Y2AlAs3 (P-6m2)

This crystal was derived from Y2GaAs3 (P-6m2; itself a randomly generated crystal) by replacing Ga by Al.

Method
Structure relaxed by PBEsol in the program GPAW. Relaxed separately: the machine-learned potential PET-MAD-S 1.6.

Computing times, on virtual CPUs of a shared server
Method | k-points | One run
PBEsol (GPAW) | 12×12×4 | 1.8 min on 2 CPUs
PET-MAD-S 1.6 | n/a | under 1 s on 1 CPU
One run is the wall time to compute the 6-atom cell from scratch, at fixed geometry with those k-points, plus any analysis of its bands, orbitals and charges, which differs between methods.

A machine-learned potential finds that this structure, once disturbed, distorts and gains at least 91 meV per atom. The density of states is a broadened average over interpolated bands, and can be 20% or more from the value at the Fermi level itself.

Structure
The crystal is hexagonal (P-6m2). Its primitive cell in JSON:
{"lattice_angstrom": [[3.9231, 0.0, 0.0], [-1.9615, 3.3975, 0.0], [0.0, 0.0, 10.0993]], "species": ["Al", "As", "As", "As", "Y", "Y"], "fractional": [[0.6667, 0.3333, 0.5], [0.0, 0.0, 0.0], [0.3333, 0.6667, 0.3491], [0.3333, 0.6667, 0.6509], [0.6667, 0.3333, 0.1765], [0.6667, 0.3333, 0.8235]]}

Properties
Formation energy (eV/atom): PBEsol gives −0.940, PET-MAD-S 1.6 gives −1.081
Volume per atom (Å³): PBEsol gives 22.43, PET-MAD-S 1.6 gives 23.11
Density of states at E_F (states/eV per atom): PBEsol gives 0.20

It has no band gap in PBEsol, and the states at the Fermi level are mainly As p and Y d.

Stability
At 0 K, PET-MAD-S 1.6 finds it unstable against strain.